Relaxed structures from a DFT study of one N2 molecule in amorphous SiO2 of ordinary density, built by bond switching

They can include metastable forms, forms that only their symmetry keeps from distorting, and reference structures, such as a clean host or a free molecule. Many lattices were held, and may come from another functional. Learned potentials proposed many of the starting structures, and made any amorphous part.

A cell of the film with one added N2 (2 N, 72 O and 36 Si atoms), relaxed in r2SCAN+rVV10:
110
Lattice="11.7756 0.2864 0.1297 0.2856 11.2206 -0.2458 0.1298 -0.2514 12.2346" pbc="T T T"
O 3.227 4.216 -0.004
Si 11.581 8.231 0.11
O 9.647 4.515 0.332
O 10.287 9.183 0.309
O 1.113 2.722 0.417
O 6.59 5.262 0.635
O 0.374 0.262 0.693
O 5.488 10.931 0.788
O 3.535 1.756 0.946
Si 8.876 9.684 0.94
Si 2.595 3.075 0.957
O 8.623 2.3 1.24
O 0.854 7.988 1.214
O 9.126 11.06 1.73
Si 4.643 0.992 1.854
O 8.297 8.639 2.025
O 5.87 1.987 2.193
Si 6.329 5.253 2.225
O 2.726 6.32 2.178
Si 0.084 0.31 2.306
Si 9.078 1.351 2.446
O 2.519 3.679 2.459
O 4.815 4.878 2.548
Si 1.39 7.159 2.479
O 11.597 10.398 2.744
O 10.646 1.633 2.752
O 0.244 6.061 2.846
O 6.69 6.717 2.781
O 7.187 4.125 2.999
Si 3.284 5.018 2.963
O 9.31 6.404 3.023
O 1.393 0.748 3.134
Si 8.071 7.473 3.106
O 3.986 0.531 3.257
Si 6.747 2.625 3.397
O 8.107 1.772 3.664
O 1.727 8.136 3.716
Si 10.693 6.713 3.805
O 10.666 8.321 4.014
Si 2.639 0.527 4.146
Si 10.951 9.892 4.143
O 9.565 10.622 4.52
O 3.132 5.157 4.554
O 7.957 8.022 4.612
O 2.859 10.313 4.647
O 5.88 2.565 4.764
Si 1.78 9.167 4.96
O 10.803 5.989 5.228
O 2.629 1.671 5.289
O 12.082 10.133 5.277
O 6.872 0.274 5.738
Si 8.637 10.896 5.824
Si 6.158 1.695 6.106
Si 3.187 5.196 6.159
Si 7.991 8.007 6.226
O 2.139 8.386 6.313
O 8.384 9.522 6.647
Si 3.248 2.104 6.724
O 1.787 5.768 6.724
O 4.286 6.272 6.66
O 6.572 7.481 6.748
O 3.406 3.717 6.765
Si 10.573 6.436 6.765
O 9.187 0.768 6.941
O 4.74 1.464 6.856
O 9.075 7.009 6.877
O 7.22 2.512 7.019
Si 1.435 7.265 7.24
O 11.593 7.613 7.246
O 10.795 5.121 7.634
Si 5.561 6.577 7.602
O 2.288 1.608 7.948
Si 8.461 1.882 7.862
O 6.075 5.075 7.997
O 9.37 3.084 8.389
O 1.996 7.511 8.717
Si 10.572 4.071 8.816
O 5.269 7.451 8.94
O 11.879 3.147 8.976
O 7.841 1.046 9.109
Si 1.504 2.182 9.254
N 10.476 10.252 9.341
N 9.937 9.282 9.404
Si 5.911 4.424 9.473
O 6.015 2.825 9.684
O 2.436 3.332 9.874
O 4.484 4.923 10.055
O 10.249 4.948 10.138
Si 7.108 1.8 10.334
O 7.102 5.108 10.303
Si 2.14 7.381 10.311
O 1.216 1.057 10.419
Si 5.122 8.037 10.442
O 5.681 9.552 10.592
Si 3.086 4.51 10.737
O 2.134 5.814 10.746
O 3.541 8.031 10.805
O 0.841 8.119 10.941
O 8.239 2.672 11.08
O 6.431 0.706 11.286
O 6.007 7.173 11.508
Si 9.974 5.556 11.617
Si 7.098 5.989 11.64
O 10.724 1.959 11.698
O 8.64 6.495 11.746
Si 6.492 10.451 11.668
Si 0.485 1.264 11.867
O 7.902 9.723 12.021
O 11.198 6.458 12.128
Si 9.393 2.743 12.192

A cell of the film with one added N2 (2 N, 72 O and 36 Si atoms), relaxed in r2SCAN+rVV10:
110
Lattice="11.7756 0.2864 0.1297 0.2856 11.2206 -0.2458 0.1298 -0.2514 12.2346" pbc="T T T"
O 3.266 4.195 0.007
Si 11.585 8.231 0.116
O 9.645 4.514 0.344
O 10.295 9.193 0.297
O 1.134 2.724 0.408
O 6.574 5.248 0.602
O 0.389 0.269 0.686
O 5.509 10.92 0.795
Si 8.883 9.691 0.929
O 3.544 1.734 0.961
Si 2.616 3.06 0.963
O 8.622 2.288 1.23
O 0.845 7.987 1.231
O 9.128 11.058 1.738
Si 4.657 0.973 1.866
O 8.302 8.64 2.006
O 5.875 1.976 2.217
Si 6.325 5.252 2.196
O 2.711 6.307 2.17
Si 0.098 0.314 2.3
Si 9.086 1.351 2.442
O 2.531 3.664 2.463
O 4.815 4.882 2.542
Si 1.378 7.144 2.489
O 10.656 1.637 2.733
O 6.688 6.722 2.736
O 11.601 10.409 2.74
O 0.231 6.048 2.86
O 7.194 4.131 2.969
Si 3.283 5.013 2.958
O 9.302 6.398 3.009
O 1.406 0.742 3.137
Si 8.067 7.47 3.082
O 4 0.491 3.262
Si 6.762 2.637 3.399
O 8.129 1.793 3.665
O 1.717 8.105 3.739
Si 10.676 6.724 3.8
O 10.649 8.335 3.971
Si 2.653 0.498 4.147
Si 10.941 9.9 4.131
O 3.134 5.163 4.547
O 9.557 10.628 4.518
O 7.946 8.009 4.592
O 2.851 10.286 4.646
O 5.911 2.608 4.778
N 11.868 3.412 4.915
Si 1.762 9.152 4.97
O 10.761 6.043 5.245
O 2.671 1.637 5.293
O 12.067 10.126 5.271
O 6.876 0.306 5.73
N 11.38 2.813 5.714
Si 8.627 10.897 5.823
Si 6.184 1.732 6.117
Si 3.147 5.2 6.152
Si 7.949 8.006 6.205
O 2.102 8.391 6.34
O 8.333 9.521 6.627
Si 3.262 2.106 6.727
O 1.731 5.768 6.683
O 4.229 6.276 6.688
O 6.522 7.469 6.697
O 3.364 3.722 6.757
Si 10.527 6.461 6.787
O 4.77 1.513 6.878
O 9.027 7.027 6.899
O 9.189 0.736 6.964
O 7.263 2.524 7.034
Si 1.401 7.253 7.251
O 11.556 7.619 7.292
O 10.734 5.129 7.635
Si 5.532 6.578 7.59
O 2.301 1.602 7.947
Si 8.485 1.863 7.883
O 6.053 5.075 7.978
O 9.412 3.042 8.431
O 1.992 7.447 8.724
Si 10.582 4.075 8.825
O 5.283 7.462 8.929
O 11.927 3.204 8.969
O 7.842 1.037 9.124
Si 1.527 2.194 9.252
Si 5.918 4.432 9.46
O 6.022 2.833 9.679
O 2.485 3.315 9.884
O 4.504 4.937 10.067
O 10.262 4.947 10.152
Si 7.106 1.805 10.338
O 7.119 5.125 10.27
Si 2.146 7.355 10.319
O 1.209 1.065 10.406
Si 5.128 8.041 10.433
O 5.682 9.557 10.591
Si 3.115 4.499 10.754
O 2.15 5.794 10.781
O 3.546 8.023 10.792
O 0.852 8.103 10.947
O 8.237 2.681 11.082
O 6.418 0.719 11.293
O 6.016 7.177 11.495
Si 9.978 5.554 11.63
Si 7.1 5.987 11.621
O 10.732 1.97 11.697
O 8.642 6.49 11.748
Si 6.499 10.456 11.664
Si 0.493 1.273 11.862
O 7.917 9.737 12.004
O 11.197 6.458 12.144
Si 9.394 2.744 12.191

A cell of the film with one added N2 (2 N, 72 O and 36 Si atoms), relaxed in r2SCAN+rVV10:
110
Lattice="11.7756 0.2864 0.1297 0.2856 11.2206 -0.2458 0.1298 -0.2514 12.2346" pbc="T T T"
O 3.238 4.216 0.009
Si 11.586 8.245 0.091
O 9.659 4.52 0.325
O 10.297 9.205 0.281
O 1.123 2.722 0.42
O 6.6 5.21 0.604
O 0.377 0.265 0.696
O 5.492 10.929 0.806
Si 8.892 9.701 0.931
O 3.539 1.758 0.972
Si 2.601 3.078 0.971
O 0.858 8.003 1.196
O 8.633 2.324 1.256
O 9.133 11.079 1.72
Si 4.649 0.989 1.874
O 8.335 8.651 2.02
O 5.876 1.985 2.214
Si 6.336 5.246 2.195
O 2.729 6.339 2.171
Si 0.085 0.305 2.309
Si 9.088 1.364 2.453
O 2.519 3.696 2.467
O 4.818 4.891 2.525
Si 1.392 7.178 2.465
O 6.707 6.724 2.706
O 11.578 10.397 2.738
O 10.656 1.639 2.76
O 0.246 6.081 2.835
O 7.19 4.135 2.997
Si 3.292 5.038 2.955
O 9.317 6.403 3.02
O 1.397 0.729 3.139
Si 8.078 7.473 3.081
O 3.993 0.522 3.275
Si 6.758 2.635 3.407
O 8.119 1.783 3.674
O 1.722 8.162 3.7
Si 10.697 6.719 3.802
O 10.656 8.325 4.029
Si 10.933 9.898 4.141
Si 2.642 0.522 4.157
O 3.159 5.189 4.546
O 9.545 10.622 4.518
O 7.924 8.01 4.587
O 2.856 10.317 4.675
O 5.899 2.594 4.779
Si 1.761 9.177 4.957
O 10.817 5.99 5.222
O 2.632 1.678 5.287
O 12.069 10.154 5.267
O 6.862 0.29 5.744
Si 8.618 10.887 5.827
Si 6.168 1.718 6.118
Si 3.168 5.215 6.152
Si 7.963 7.992 6.2
O 2.091 8.382 6.307
O 8.348 9.506 6.631
Si 3.244 2.128 6.72
O 1.747 5.768 6.684
O 4.244 6.292 6.699
O 6.553 7.449 6.726
O 3.384 3.739 6.757
Si 10.553 6.424 6.757
O 9.054 6.996 6.844
O 4.744 1.514 6.864
O 9.18 0.738 6.959
O 7.239 2.511 7.043
Si 1.403 7.253 7.237
O 11.56 7.595 7.279
N 4.559 9.964 7.44
O 10.75 5.096 7.613
Si 5.551 6.562 7.606
O 2.285 1.624 7.94
Si 8.468 1.857 7.884
O 6.051 5.048 7.98
N 3.819 10.158 8.247
O 9.394 3.041 8.424
O 2.005 7.472 8.702
Si 10.572 4.067 8.819
O 11.903 3.18 8.985
O 5.313 7.425 8.962
O 7.838 1.027 9.129
Si 1.515 2.188 9.259
Si 5.912 4.416 9.467
O 6.018 2.819 9.691
O 2.468 3.314 9.888
O 4.497 4.923 10.07
O 10.25 4.96 10.13
Si 7.104 1.792 10.346
O 7.113 5.114 10.273
Si 2.144 7.362 10.298
O 1.21 1.06 10.417
Si 5.133 8.014 10.459
O 5.685 9.53 10.617
Si 3.099 4.503 10.748
O 2.135 5.798 10.748
O 3.546 8.008 10.794
O 0.847 8.113 10.916
O 8.235 2.665 11.093
O 6.411 0.703 11.295
O 6.005 7.149 11.532
Si 9.979 5.562 11.613
Si 7.102 5.967 11.63
O 10.727 1.96 11.704
O 8.638 6.489 11.744
Si 6.489 10.447 11.681
Si 0.489 1.267 11.871
O 7.907 9.731 12.023
O 11.197 6.471 12.122
Si 9.396 2.748 12.197

A cell of the film with one added N2 (2 N, 72 O and 36 Si atoms), relaxed in r2SCAN+rVV10:
110
Lattice="11.7756 0.2864 0.1297 0.2856 11.2206 -0.2458 0.1298 -0.2514 12.2346" pbc="T T T"
O 3.234 4.218 0.007
Si 11.583 8.251 0.098
O 9.672 4.523 0.342
O 10.297 9.216 0.295
O 1.123 2.718 0.422
O 6.556 5.211 0.596
O 0.373 0.26 0.694
O 5.484 10.931 0.801
Si 8.891 9.708 0.946
O 3.547 1.764 0.969
Si 2.601 3.078 0.968
O 0.858 8.001 1.202
O 8.643 2.322 1.263
O 9.131 11.082 1.74
Si 4.653 0.993 1.873
O 8.337 8.65 2.025
O 5.888 1.979 2.213
Si 6.322 5.242 2.192
O 2.727 6.328 2.169
Si 0.09 0.297 2.31
Si 9.095 1.368 2.465
O 2.513 3.689 2.466
Si 1.39 7.168 2.465
O 4.813 4.883 2.552
O 6.703 6.722 2.69
O 11.589 10.387 2.741
O 10.665 1.633 2.769
O 0.241 6.073 2.826
O 7.188 4.135 2.989
Si 3.281 5.029 2.963
O 9.313 6.397 3.019
O 1.406 0.721 3.131
Si 8.074 7.465 3.073
O 4 0.534 3.279
Si 6.761 2.636 3.408
O 8.128 1.797 3.685
O 1.723 8.138 3.709
Si 10.696 6.709 3.799
O 10.656 8.314 4.038
Si 10.948 9.887 4.146
Si 2.645 0.514 4.154
O 9.567 10.628 4.517
O 3.13 5.176 4.552
O 7.91 8.006 4.576
O 2.871 10.3 4.655
O 5.898 2.59 4.779
Si 1.779 9.163 4.959
O 0.31 9.852 5.141
O 10.821 5.964 5.212
O 2.618 1.66 5.296
O 6.871 0.283 5.729
Si 8.63 10.891 5.817
Si 6.162 1.702 6.113
Si 3.172 5.198 6.158
Si 7.968 7.99 6.186
O 2.128 8.377 6.311
O 8.363 9.502 6.608
Si 3.244 2.105 6.725
O 1.763 5.758 6.714
O 4.259 6.277 6.678
Si 10.564 6.424 6.741
O 6.558 7.463 6.729
O 3.397 3.718 6.755
O 9.062 6.992 6.819
O 4.738 1.471 6.853
O 9.178 0.743 6.96
O 7.223 2.499 7.045
Si 1.416 7.255 7.233
O 11.575 7.609 7.224
O 10.768 5.122 7.633
Si 5.551 6.572 7.6
Si 8.465 1.865 7.883
O 2.29 1.615 7.955
O 6.058 5.063 7.984
O 9.384 3.065 8.399
O 1.98 7.488 8.71
Si 10.567 4.075 8.822
O 5.29 7.451 8.94
O 11.89 3.172 8.981
O 7.856 1.042 9.142
Si 1.508 2.193 9.261
N 8.982 9.061 9.434
Si 5.914 4.423 9.467
N 9.729 8.256 9.604
O 6.025 2.827 9.694
O 2.446 3.333 9.887
O 4.493 4.924 10.063
O 10.236 4.949 10.143
O 7.112 5.126 10.273
Si 2.14 7.38 10.304
O 1.21 1.061 10.418
Si 7.113 1.804 10.355
Si 5.128 8.037 10.442
O 5.688 9.55 10.605
Si 3.095 4.513 10.748
O 2.142 5.817 10.758
O 3.543 8.036 10.784
O 0.85 8.133 10.932
O 8.237 2.684 11.105
O 6.424 0.716 11.305
O 6.002 7.165 11.511
Si 9.974 5.564 11.622
Si 7.086 5.972 11.633
O 10.727 1.962 11.704
Si 6.489 10.457 11.681
O 8.624 6.478 11.778
Si 0.488 1.265 11.873
O 7.901 9.738 12.044
O 11.19 6.482 12.12
Si 9.403 2.754 12.206

A cell of the film with one added N2 (2 N, 72 O and 36 Si atoms), relaxed in r2SCAN+rVV10:
110
Lattice="11.7756 0.2864 0.1297 0.2856 11.2206 -0.2458 0.1298 -0.2514 12.2346" pbc="T T T"
O 3.236 4.235 -0.043
Si 11.565 8.256 0.074
O 9.624 4.556 0.301
O 10.276 9.215 0.263
O 1.117 2.75 0.365
O 0.355 0.296 0.638
O 6.575 5.32 0.592
O 5.561 11.01 0.761
O 3.539 1.763 0.875
Si 2.602 3.084 0.906
Si 8.864 9.722 0.885
O 8.609 2.326 1.184
O 0.805 7.984 1.202
N 3.44 9.306 1.545
N 4.273 8.587 1.706
O 9.107 11.093 1.688
Si 4.656 1.048 1.812
O 8.265 8.678 1.96
O 2.65 6.281 2.126
O 5.851 2.078 2.155
Si 6.31 5.31 2.182
Si 0.077 0.34 2.254
Si 9.066 1.385 2.397
O 2.539 3.653 2.422
O 4.798 4.926 2.499
Si 1.33 7.131 2.455
O 10.635 1.661 2.701
O 6.652 6.773 2.749
O 11.59 10.428 2.692
Si 3.266 5.015 2.92
O 11.954 6.326 2.941
O 7.183 4.192 2.956
O 9.258 6.44 2.974
O 1.388 0.783 3.074
Si 8.035 7.526 3.057
O 3.992 0.582 3.212
Si 6.744 2.692 3.356
O 8.098 1.825 3.612
O 1.685 8.083 3.711
Si 10.638 6.736 3.762
O 10.641 8.349 3.942
Si 2.632 0.539 4.084
Si 10.935 9.917 4.085
O 3.119 5.169 4.508
O 2.845 10.3 4.539
O 9.552 10.65 4.468
O 7.943 8.083 4.562
O 5.881 2.632 4.726
Si 1.76 9.171 4.906
O 10.735 6.031 5.195
O 12.069 10.149 5.218
O 2.615 1.657 5.254
O 6.864 0.328 5.676
Si 8.623 10.937 5.769
Si 6.154 1.747 6.058
Si 3.153 5.222 6.113
Si 7.957 8.059 6.176
O 2.124 8.434 6.286
O 4.248 6.298 6.628
O 8.346 9.573 6.603
Si 3.234 2.126 6.678
O 3.362 3.742 6.716
O 1.749 5.809 6.652
Si 10.534 6.493 6.73
O 6.532 7.518 6.667
O 4.737 1.513 6.809
O 9.183 0.807 6.88
O 9.037 7.069 6.852
O 7.22 2.554 6.976
Si 1.407 7.301 7.192
O 11.566 7.666 7.191
Si 5.536 6.619 7.546
O 10.771 5.187 7.608
Si 8.465 1.919 7.807
O 2.285 1.63 7.91
O 6.064 5.122 7.946
O 9.38 3.119 8.328
O 1.961 7.509 8.677
Si 10.568 4.112 8.77
O 11.886 3.201 8.915
O 5.267 7.508 8.879
O 7.857 1.085 9.059
Si 1.499 2.219 9.208
Si 5.904 4.464 9.419
O 6.017 2.864 9.617
O 2.434 3.36 9.839
O 4.477 4.957 10.006
O 10.234 4.963 10.104
Si 7.111 1.845 10.272
O 7.091 5.145 10.254
Si 2.128 7.403 10.271
O 1.193 1.09 10.364
Si 5.114 8.085 10.384
O 5.658 9.602 10.565
Si 3.086 4.537 10.701
O 2.135 5.841 10.726
O 3.531 8.066 10.739
O 0.844 8.15 10.92
O 8.232 2.721 11.028
O 6.428 0.752 11.216
O 6.001 7.218 11.442
O 10.717 2.011 11.65
Si 9.958 5.586 11.575
Si 7.086 6.032 11.587
Si 6.506 10.503 11.612
O 8.629 6.534 11.69
Si 0.473 1.301 11.818
O 7.915 9.763 11.943
Si 9.38 2.785 12.146
O 11.185 6.487 12.071

A cell of the film with one added N2 (2 N, 72 O and 36 Si atoms), relaxed in r2SCAN+rVV10:
110
Lattice="11.7756 0.2864 0.1297 0.2856 11.2206 -0.2458 0.1298 -0.2514 12.2346" pbc="T T T"
O 3.217 4.221 0.07
Si 11.569 8.26 0.152
O 10.282 9.222 0.348
O 9.647 4.536 0.386
O 1.108 2.721 0.488
O 6.583 5.22 0.671
O 0.353 0.266 0.757
O 5.478 10.935 0.873
O 3.531 1.767 1.034
Si 2.587 3.083 1.034
Si 8.876 9.715 0.997
O 8.622 2.348 1.332
O 0.844 8.015 1.255
O 9.11 11.097 1.782
Si 4.638 0.998 1.939
O 8.321 8.666 2.088
O 2.708 6.344 2.229
O 5.867 1.992 2.279
Si 6.318 5.258 2.261
Si 0.067 0.307 2.371
Si 9.073 1.378 2.522
O 2.504 3.701 2.53
Si 1.372 7.184 2.524
O 4.801 4.902 2.59
O 10.643 1.644 2.829
O 6.687 6.739 2.768
O 11.558 10.4 2.802
O 0.221 6.092 2.888
Si 3.273 5.046 3.016
O 7.171 4.149 3.067
O 9.294 6.414 3.086
Si 8.058 7.486 3.146
O 1.384 0.728 3.193
O 3.98 0.536 3.341
Si 6.743 2.647 3.474
O 8.106 1.798 3.745
O 1.7 8.161 3.764
Si 10.677 6.727 3.864
O 10.635 8.331 4.099
Si 2.625 0.525 4.216
Si 10.915 9.904 4.207
O 3.138 5.201 4.607
O 9.528 10.631 4.585
O 7.901 8.023 4.652
O 2.842 10.317 4.727
O 5.881 2.604 4.844
Si 1.745 9.181 5.017
O 10.803 5.993 5.281
O 12.055 10.16 5.33
O 2.603 1.678 5.351
O 6.843 0.297 5.806
Si 8.599 10.897 5.891
Si 6.144 1.724 6.181
Si 3.151 5.222 6.213
Si 7.947 8.001 6.265
O 2.08 8.389 6.369
O 1.733 5.776 6.749
O 8.329 9.515 6.697
Si 3.219 2.133 6.781
O 3.363 3.743 6.813
O 4.231 6.295 6.761
Si 10.54 6.433 6.815
O 6.54 7.452 6.794
O 4.719 1.516 6.922
O 9.042 7.006 6.902
O 9.158 0.751 7.024
O 7.21 2.515 7.112
Si 1.389 7.262 7.298
O 11.546 7.606 7.334
N 4.578 9.956 7.437
O 10.739 5.107 7.675
Si 5.536 6.566 7.672
O 2.261 1.633 8.005
Si 8.445 1.868 7.95
O 6.034 5.052 8.046
N 3.847 10.142 8.255
O 9.364 3.062 8.482
O 1.987 7.483 8.765
Si 10.549 4.079 8.879
O 11.872 3.181 9.048
O 5.296 7.431 9.026
O 7.826 1.038 9.201
Si 1.488 2.197 9.322
Si 5.892 4.421 9.533
O 6 2.825 9.761
O 2.433 3.329 9.951
O 4.473 4.926 10.128
O 10.228 4.975 10.189
O 7.09 5.122 10.34
Si 7.089 1.801 10.417
Si 2.126 7.375 10.361
O 1.188 1.067 10.48
Si 5.115 8.024 10.522
O 5.668 9.54 10.681
Si 3.075 4.513 10.81
O 2.117 5.812 10.815
O 3.529 8.02 10.856
O 0.83 8.129 10.977
O 8.217 2.677 11.165
O 6.398 0.712 11.366
O 5.984 7.158 11.597
Si 9.961 5.577 11.672
Si 7.082 5.977 11.696
Si 6.474 10.454 11.747
O 10.708 1.971 11.772
O 8.617 6.501 11.806
Si 0.47 1.272 11.936
O 7.891 9.736 12.086
O 11.177 6.489 12.179
Si 9.381 2.763 12.266

A cell of the film with one added N2 (2 N, 72 O and 36 Si atoms), relaxed in r2SCAN+rVV10:
110
Lattice="11.4902 0.0023 0.0494 0.0017 11.7105 0.0344 0.0495 0.0341 11.5699" pbc="T T T"
O 4.956 4.171 0.24
O 2.563 5.832 0.21
Si 6.048 7.621 0.236
O 0.741 7.671 0.254
Si 1.251 2.07 0.357
Si 4.32 2.677 0.387
O 2.732 2.691 0.63
O 1.303 0.516 0.829
O 5.087 6.683 1.13
O 0.193 2.99 1.18
Si 8.13 4.196 1.158
Si 1.546 6.609 1.213
O 7.075 8.404 1.168
Si 6.788 1.516 1.454
Si 5.329 5.14 1.498
O 5.224 2.003 1.589
O 7.916 2.661 1.577
O 9.609 4.677 1.566
O 6.916 5.021 1.864
O 0.582 5.512 1.919
Si 11.08 4.238 2.091
O 9.267 9.277 2.056
O 2.396 7.456 2.323
Si 1.239 11.526 2.312
Si 7.818 8.723 2.538
O 2.157 10.182 2.478
O 11.185 11.071 2.599
O 7.128 0.529 2.659
O 4.342 4.689 2.669
O 0.174 8.486 2.808
Si 10.542 9.626 2.959
Si 1.749 8.722 3.107
O 1.705 0.97 3.299
O 7.061 9.816 3.443
O 7.897 7.419 3.49
O 10.877 3.798 3.644
Si 7.149 11.319 4.011
O 3.393 2.795 4.243
Si 4.184 4.197 4.186
O 10.086 9.622 4.499
Si 2.437 1.558 4.605
O 8.349 3.756 4.563
O 1.973 8.75 4.702
O 5.672 4.023 4.786
Si 9.922 3.607 4.945
O 3.308 5.348 4.888
O 5.833 11.583 4.898
O 8.485 11.58 4.913
Si 8.225 7.158 5.048
O 9.827 6.882 5.093
O 3.281 0.366 5.27
Si 7.106 4.317 5.455
Si 9.807 10.825 5.521
O 1.295 2.046 5.64
O 10.125 2.184 5.648
O 7.351 5.911 5.6
O 0.881 6.228 5.669
O 4.173 9.613 5.677
O 11.178 11.656 5.729
Si 4.536 11.197 5.764
O 7.833 8.4 6.008
O 10.358 4.614 6.138
Si 2.408 5.889 6.104
Si 10.819 6.156 6.143
Si 2.814 8.819 6.088
Si 11.403 1.442 6.273
O 3.073 7.295 6.591
O 7.118 3.584 6.899
O 9.56 10.158 6.964
O 2.396 4.72 7.214
Si 8.263 9.268 7.308
O 2.043 9.602 7.296
O 4.801 11.487 7.336
O 10.584 6.813 7.6
O 7.135 10.356 7.623
O 4.628 3.354 7.706
O 11.445 1.521 7.894
Si 6.174 3.375 8.192
Si 3.131 3.682 8.217
O 2.408 2.253 8.312
Si 5.703 10.552 8.298
O 5.107 9.05 8.48
O 8.591 8.316 8.558
Si 9.527 7.022 8.807
Si 1.182 1.393 8.912
Si 1.753 9.945 8.866
O 6.641 2.019 8.967
O 8.582 5.735 8.95
O 1.544 11.529 9.051
O 6.269 4.639 9.19
O 0.502 9.086 9.453
O 1.383 6.551 9.566
O 3.081 4.441 9.65
O 3.944 6.951 9.684
O 5.79 11.317 9.708
Si 4.28 8.533 9.768
O 2.97 9.468 9.831
Si 7.423 5.386 10.019
N 9.291 11.133 10.073
Si 6.043 1.111 10.178
Si 2.772 5.936 10.165
O 10.354 7.209 10.179
Si 0.402 7.669 10.249
O 0.853 2.037 10.365
O 4.65 1.841 10.615
O 6.88 6.74 10.718
N 10.048 11.357 10.857
O 8.033 4.388 11.127
O 5.173 8.759 11.089
O 6.974 0.973 11.503

A cell of the film with one added N2 (2 N, 72 O and 36 Si atoms), relaxed in r2SCAN+rVV10:
110
Lattice="11.4902 0.0023 0.0494 0.0017 11.7105 0.0344 0.0495 0.0341 11.5699" pbc="T T T"
O 4.949 4.195 0.246
O 2.564 5.818 0.204
Si 1.26 2.048 0.346
O 0.724 7.64 0.253
Si 5.999 7.648 0.277
Si 4.316 2.697 0.382
O 2.729 2.69 0.633
O 1.309 0.495 0.824
Si 8.13 4.229 1.138
O 0.182 2.967 1.15
Si 1.541 6.584 1.208
O 5.068 6.696 1.187
O 7.042 8.431 1.188
Si 6.786 1.536 1.435
O 7.912 2.685 1.52
Si 5.328 5.147 1.516
O 5.224 2.022 1.578
O 9.618 4.677 1.554
O 6.919 5.037 1.869
O 0.593 5.477 1.92
O 9.265 9.262 2.041
Si 11.079 4.211 2.078
O 2.385 7.437 2.317
Si 1.245 11.508 2.309
Si 7.81 8.745 2.544
O 2.157 10.161 2.477
O 11.188 11.057 2.587
O 7.119 0.574 2.661
O 4.351 4.669 2.683
O 0.166 8.475 2.825
Si 10.535 9.617 2.951
Si 1.746 8.702 3.104
O 1.72 0.958 3.284
O 7.072 9.855 3.441
O 7.876 7.452 3.511
O 10.867 3.76 3.629
Si 7.143 11.358 4.006
O 3.442 2.752 4.243
Si 4.195 4.175 4.198
O 10.046 9.636 4.482
Si 2.455 1.537 4.593
O 8.349 3.743 4.575
O 1.989 8.723 4.696
O 5.68 4.038 4.81
Si 9.925 3.6 4.945
O 3.28 5.304 4.888
O 5.826 11.592 4.904
O 8.484 11.635 4.892
O 9.839 6.903 5.071
Si 8.236 7.18 5.06
O 3.264 0.326 5.269
Si 7.119 4.33 5.47
Si 9.803 10.865 5.484
O 1.314 2.056 5.613
O 7.373 5.922 5.603
O 11.197 11.667 5.645
O 10.142 2.197 5.685
O 0.881 6.24 5.687
O 4.185 9.589 5.68
Si 4.533 11.177 5.765
O 10.357 4.632 6.116
Si 2.403 5.869 6.109
Si 10.813 6.174 6.135
O 7.865 8.407 6.051
Si 2.827 8.789 6.081
Si 11.434 1.428 6.247
O 3.098 7.265 6.582
O 7.134 3.613 6.922
O 9.556 10.241 6.944
O 2.38 4.702 7.222
Si 8.287 9.325 7.318
O 2.034 9.556 7.283
O 4.781 11.464 7.34
O 10.545 6.829 7.586
O 7.131 10.383 7.634
O 4.633 3.365 7.69
O 11.504 1.434 7.865
Si 6.172 3.386 8.198
Si 3.134 3.667 8.213
O 2.438 2.224 8.3
Si 5.694 10.549 8.31
O 5.131 9.037 8.511
O 8.665 8.435 8.599
Si 9.508 7.074 8.805
Si 1.229 1.339 8.897
O 8.46 5.867 8.904
Si 1.743 9.895 8.854
O 6.631 2.021 8.96
O 1.594 11.483 9.049
N 9.84 3.321 9.156
O 6.237 4.639 9.213
N 10.699 4.015 9.286
O 0.476 9.062 9.446
O 1.405 6.554 9.555
O 3.079 4.42 9.65
O 3.973 6.918 9.689
O 5.765 11.325 9.713
Si 4.277 8.507 9.778
O 2.945 9.401 9.819
Si 7.365 5.452 10.013
Si 6.032 1.119 10.173
Si 2.781 5.919 10.161
O 10.355 7.157 10.173
Si 0.397 7.641 10.244
O 0.891 1.978 10.35
O 4.647 1.865 10.608
O 6.803 6.783 10.731
O 8.037 4.486 11.115
O 5.108 8.773 11.132
O 6.966 0.97 11.495
